Relaxed crystal structures

MgV3O6 (P1), relaxed in r2SCAN+U+rVV10:
{"group": "P1", "cell": {"a": 4.911, "b": 5.06, "c": 5.173, "alpha": 101.41, "beta": 105.46, "gamma": 112.77}, "sites": [["Mg", "1a", 0, 0, 0], ["V", "1a", 0.4967, 0.5964, 0.4401], ["V", "1a", 0.6531, 0.3876, 0.9582], ["V", "1a", 0.8564, 0.2238, 0.4814], ["O", "1a", 0.0432, 0.4099, 0.2137], ["O", "1a", 0.2595, 0.3351, 0.6936], ["O", "1a", 0.4658, 0.1978, 0.2055], ["O", "1a", 0.6442, 1.019, 0.6927], ["O", "1a", 0.7405, 0.8074, 0.2343], ["O", "1a", 0.8543, 0.5894, 0.7206]]}

VO(SO4) (P4/n), relaxed in r2SCAN+U+rVV10:
{"group": "P4/n", "origin": 2, "cell": {"a": 6.134, "c": 3.98}, "sites": [["V", "2c", 0.25, 0.25, 0.2104], ["S", "2b", 0.25, 0.75, 0.5], ["O", "2c", 0.25, 0.25, 0.8084], ["O", "8g", 0.3137, 0.5641, 0.2878]]}

VO(HCO2)2 (P4212), relaxed in r2SCAN+U+rVV10:
{"group": "P42_12", "cell": {"a": 8.193, "c": 3.728}, "sites": [["V", "2c", 0, 0.5, 0.15], ["O", "2c", 0, 0.5, 0.5866], ["O", "8g", 0.0941, 0.2769, 0.0762], ["C", "4e", 0.2389, 0.2389, 0], ["H", "4e", 0.3336, 0.3336, 0]]}

VO(SO4) (P4/n), relaxed in r2SCAN+U+rVV10:
{"group": "P4/n", "origin": 2, "cell": {"a": 6.233, "c": 3.955}, "sites": [["V", "2c", 0.25, 0.25, 0.3743], ["S", "2b", 0.25, 0.75, 0.5], ["O", "2c", 0.25, 0.25, 0.7784], ["O", "8g", 0.2958, 0.5626, 0.2833]]}

(VO)2(SO4)2·H2O (P-1), relaxed in r2SCAN+U+rVV10:
{"group": "P-1", "cell": {"a": 8.842, "b": 8.805, "c": 6.898, "alpha": 49.75, "beta": 89.89, "gamma": 90.12}, "sites": [["V", "2i", 0.2508, 0.0993, 0.8026], ["V", "2i", 0.7499, 0.5457, 0.906], ["S", "2i", 0.4991, 0.2428, 0.0097], ["S", "2i", 0.0018, 0.2441, 0.0094], ["O", "2i", 0.2505, 0.2579, 0.4999], ["O", "2i", 0.2453, 0.8691, 0.2212], ["O", "2i", 0.4335, 0.2043, 0.849], ["O", "2i", 0.1197, 0.2603, 0.8456], ["O", "2i", 0.0655, 0.9565, 0.8236], ["O", "2i", 0.3856, 0.9078, 0.82], ["O", "2i", 0.7489, 0.3941, 0.2066], ["O", "2i", 0.9322, 0.7171, 0.8305], ["O", "2i", 0.6194, 0.769, 0.8295], ["O", "2i", 0.5689, 0.4425, 0.8402], ["O", "2i", 0.884, 0.3936, 0.84], ["H", "2i", 0.2677, 0.8707, 0.3571], ["H", "2i", 0.2163, 0.7337, 0.3017]]}

(VO)2(SO4)2·H2O (P-1), relaxed in r2SCAN+U+rVV10:
{"group": "P-1", "cell": {"a": 12.462, "b": 6.248, "c": 6.905, "alpha": 64.19, "beta": 63.64, "gamma": 90.46}, "sites": [["V", "2i", 0.1766, 0.3564, 0.7941], ["V", "2i", 0.6478, 0.2978, 0.9081], ["S", "2i", 0.1252, 0.7591, -0.0114], ["S", "2i", 0.3751, 0.2479, -0.005], ["O", "2i", 0.2456, 0.4976, 0.499], ["O", "2i", 0.0823, 0.1813, 0.2102], ["O", "2i", 0.1919, 0.6716, 0.8115], ["O", "2i", 0.0062, 0.3842, 0.8509], ["O", "2i", 0.1309, 0.0196, 0.8466], ["O", "2i", 0.3225, 0.2805, 0.8325], ["O", "2i", 0.5756, 0.161, 0.1985], ["O", "2i", 0.6923, 0.6495, 0.8395], ["O", "2i", 0.5069, 0.3747, 0.8375], ["O", "2i", 0.6446, 0.0151, 0.8414], ["O", "2i", 0.8237, 0.2809, 0.8467], ["H", "2i", 1.0133, 0.2453, 0.2804], ["H", "2i", 0.1398, 0.2133, 0.2606]]}

(VO)2(PO4)2·H2O (P-1), relaxed in r2SCAN+U+rVV10:
{"group": "P-1", "cell": {"a": 8.693, "b": 8.636, "c": 7.029, "alpha": 52.17, "beta": 90.11, "gamma": 90.11}, "sites": [["V", "2i", 0.2498, 0.104, 0.7912], ["V", "2i", 0.7495, 0.5489, 0.9001], ["P", "2i", 0.5003, 0.2432, 0.0088], ["P", "2i", 0.0005, 0.2439, 0.0088], ["O", "2i", 0.2506, 0.2543, 0.5077], ["O", "2i", 0.2473, 0.8761, 0.2179], ["O", "2i", 0.4188, 0.2039, 0.8497], ["O", "2i", 0.1179, 0.2437, 0.8475], ["O", "2i", 0.0807, 0.954, 0.824], ["O", "2i", 0.3826, 0.9171, 0.824], ["O", "2i", 0.7497, 0.4117, 0.182], ["O", "2i", 0.9185, 0.7147, 0.8322], ["O", "2i", 0.6176, 0.7536, 0.8307], ["O", "2i", 0.5819, 0.4423, 0.8416], ["O", "2i", 0.8821, 0.405, 0.842], ["H", "2i", 0.2682, 0.8985, 0.3341], ["H", "2i", 0.2249, 0.7381, 0.3075]]}

V2Si2O8(OH)2·H2O (P-1), relaxed in r2SCAN+U+rVV10:
{"group": "P-1", "cell": {"a": 8.857, "b": 8.655, "c": 7.29, "alpha": 51.87, "beta": 85.11, "gamma": 85.91}, "sites": [["V", "2i", 0.2512, 0.1209, 0.7668], ["V", "2i", 0.7545, 0.5342, 0.8999], ["Si", "2i", 0.4901, 0.2212, 0.054], ["Si", "2i", 1.0006, 0.2106, 0.0576], ["O", "2i", 0.2432, 0.3178, 0.504], ["O", "2i", 0.3136, 0.7118, 0.3787], ["O", "2i", 0.4279, 0.2289, 0.8405], ["O", "2i", 0.1472, 0.1546, 0.9627], ["O", "2i", 0.1112, 0.9739, 0.7829], ["O", "2i", 0.4099, 0.9763, 0.7743], ["O", "2i", 0.7735, 0.4316, 0.1694], ["O", "2i", 0.9356, 0.7445, 0.7703], ["O", "2i", 0.6455, 0.7584, 0.8018], ["O", "2i", 0.6026, 0.4072, 0.9118], ["O", "2i", 0.9106, 0.4063, 0.8521], ["H", "2i", 0.2979, 0.6814, 0.5315], ["H", "2i", 0.2736, 0.6001, 0.3995], ["H", "2i", 0.5192, 0.2549, 0.7318], ["H", "2i", 1.0167, 0.7066, 0.7061]]}

VO[BO2(OH)2] (P-1), relaxed in r2SCAN+U+rVV10:
{"group": "P-1", "cell": {"a": 8.555, "b": 8.152, "c": 6.855, "alpha": 49.82, "beta": 90.96, "gamma": 87.21}, "sites": [["V", "2i", 0.2432, 0.0764, 0.7964], ["V", "2i", 0.7341, 0.552, 0.8807], ["B", "2i", 0.4977, 0.2927, -0.1063], ["B", "2i", -0.0071, 0.268, -0.0391], ["O", "2i", 0.2806, 0.1421, 0.5232], ["O", "2i", 0.3896, 0.3156, 0.7057], ["O", "2i", 0.1088, 0.2854, 0.7892], ["O", "2i", 0.0794, 0.9311, 0.8914], ["O", "2i", 0.3804, 0.8786, 1.0215], ["O", "2i", 0.7485, 0.378, 0.1838], ["O", "2i", 0.9145, 0.7306, 0.8553], ["O", "2i", 0.596, 0.7675, 0.8914], ["O", "2i", 0.5664, 0.4924, 0.7789], ["O", "2i", 0.8794, 0.4514, 0.7969], ["H", "2i", 0.4283, 0.38, 0.5359], ["H", "2i", 0.1629, 0.4159, 0.7036], ["H", "2i", 0.9801, 0.7626, 0.7228], ["H", "2i", 0.5862, 0.9171, 0.7391]]}

VO[BO2F(OH)] (P-1), relaxed in r2SCAN+U+rVV10:
{"group": "P-1", "cell": {"a": 8.508, "b": 8.198, "c": 6.894, "alpha": 49.88, "beta": 89.71, "gamma": 86.77}, "sites": [["V", "2i", 0.2354, 0.0781, 0.7922], ["V", "2i", 0.7299, 0.5512, 0.882], ["B", "2i", 0.5025, 0.2788, 0.9163], ["B", "2i", 0.9932, 0.2726, 0.9613], ["O", "2i", 0.2736, 0.1549, 0.5157], ["F", "2i", 0.4032, 0.3088, 0.7232], ["O", "2i", 0.1157, 0.2881, 0.7909], ["O", "2i", 0.0753, 0.9299, 0.8916], ["O", "2i", 0.3791, 0.89, 0.0058], ["O", "2i", 0.7456, 0.3924, 0.1826], ["F", "2i", 0.9196, 0.7291, 0.8591], ["O", "2i", 0.5994, 0.7802, 0.8752], ["O", "2i", 0.5699, 0.4742, 0.8091], ["O", "2i", 0.8841, 0.4507, 0.8043], ["H", "2i", 0.1666, 0.4214, 0.7037], ["H", "2i", 0.5981, 0.9294, 0.7267]]}

VO[BO2F(OH)] (P-1), relaxed in r2SCAN+U+rVV10:
{"group": "P-1", "cell": {"a": 8.461, "b": 8.2, "c": 7.066, "alpha": 49.1, "beta": 90.02, "gamma": 87.29}, "sites": [["V", "2i", 0.2444, 0.084, 0.7939], ["V", "2i", 0.7349, 0.5452, 0.8887], ["B", "2i", 0.4985, 0.286, 0.9168], ["B", "2i", 0.9929, 0.2653, 0.976], ["O", "2i", 0.2788, 0.1567, 0.5256], ["F", "2i", 0.3971, 0.3104, 0.7304], ["F", "2i", 0.1185, 0.278, 0.8181], ["O", "2i", 0.0797, 0.9368, 0.8876], ["O", "2i", 0.3843, 0.8875, 0.0022], ["O", "2i", 0.7505, 0.3688, 0.1843], ["O", "2i", 0.9161, 0.7391, 0.8438], ["O", "2i", 0.6023, 0.7733, 0.8788], ["O", "2i", 0.5676, 0.4821, 0.8047], ["O", "2i", 0.8873, 0.4476, 0.8061], ["H", "2i", 0.9881, 0.7549, 0.727], ["H", "2i", 0.6076, 0.9247, 0.7351]]}

VO[BO2F(OH)] (P212121), relaxed in r2SCAN+U+rVV10:
{"group": "P2_12_12_1", "cell": {"a": 8.986, "b": 6.162, "c": 5.9}, "sites": [["V", "4a", 0.1953, 0.2141, 0.2492], ["B", "4a", 0.2414, 0.2534, 0.7691], ["O", "4a", 0.1502, 0.2656, 0.9661], ["O", "4a", 0.141, 0.2692, 0.5681], ["O", "4a", 0.3698, 0.2355, 0.2703], ["O", "4a", 0.1646, 0.9365, 0.2558], ["F", "4a", 0.1547, 0.5667, 0.26], ["H", "4a", 0.0359, 0.2778, 0.6171]]}

VO[BO2F(OH)] (P212121), relaxed in r2SCAN+U+rVV10:
{"group": "P2_12_12_1", "cell": {"a": 6.795, "b": 6.327, "c": 6.962}, "sites": [["V", "4a", 0.134, 0.1899, 0.9728], ["B", "4a", 0.3676, 0.263, 0.3718], ["O", "4a", 0.0403, 0.2219, 0.745], ["O", "4a", 0.1876, 0.2499, 0.2555], ["O", "4a", 0.3744, 0.2252, 0.9306], ["O", "4a", 0.1117, 0.9206, 0.0004], ["F", "4a", 0.1463, 0.5595, -0.0052], ["H", "4a", 0.0723, 0.3045, 0.3235]]}

V2Si2O8(OH)2·H2O (P21212), relaxed in r2SCAN+U+rVV10:
{"group": "P2_12_12", "cell": {"a": 7.296, "b": 9.668, "c": 5.652}, "sites": [["V", "4c", 0.2115, -0.0019, 0.0146], ["Si", "4c", 0.005, 0.2782, 0.2189], ["O", "4c", 0.0047, 0.1256, 0.0978], ["O", "4c", 0.1902, 0.3612, 0.1532], ["O", "4c", 0.8265, 0.3628, 0.1297], ["O", "4c", -0.0013, 0.2535, 0.5041], ["O", "4c", 0.3104, -0.0162, 0.2638], ["O", "2a", 0, 0, 0.7078], ["H", "4c", -0.0015, 0.0846, 0.6112], ["H", "4c", 0.0437, 0.3288, 0.6019]]}

VO(SO4) (Cc), relaxed in r2SCAN+U+rVV10:
{"group": "Cc", "cell": {"a": 5.035, "b": 13.504, "c": 9.374, "beta": 91.06}, "sites": [["V", "4a", 0, 0.0826, 0], ["V", "4a", 0.2221, 0.2538, 0.7389], ["S", "4a", 0.209, 0.3955, 0.191], ["S", "4a", 0.2319, 0.1125, 0.3269], ["O", "4a", 0.003, 0.3474, 0.8487], ["O", "4a", 0.0374, 0.1929, 0.3483], ["O", "4a", 0.1747, 0.1652, 0.9172], ["O", "4a", 0.2021, 0.0357, 0.4351], ["O", "4a", 0.2092, 0.0691, 0.1824], ["O", "4a", 0.2412, 0.4336, 0.3385], ["O", "4a", 0.2479, 0.4746, 0.0884], ["O", "4a", 0.2767, 0.3262, 0.6008], ["O", "4a", 0.3939, 0.3122, 0.166], ["O", "4a", 0.4331, 0.1403, 0.6713]]}
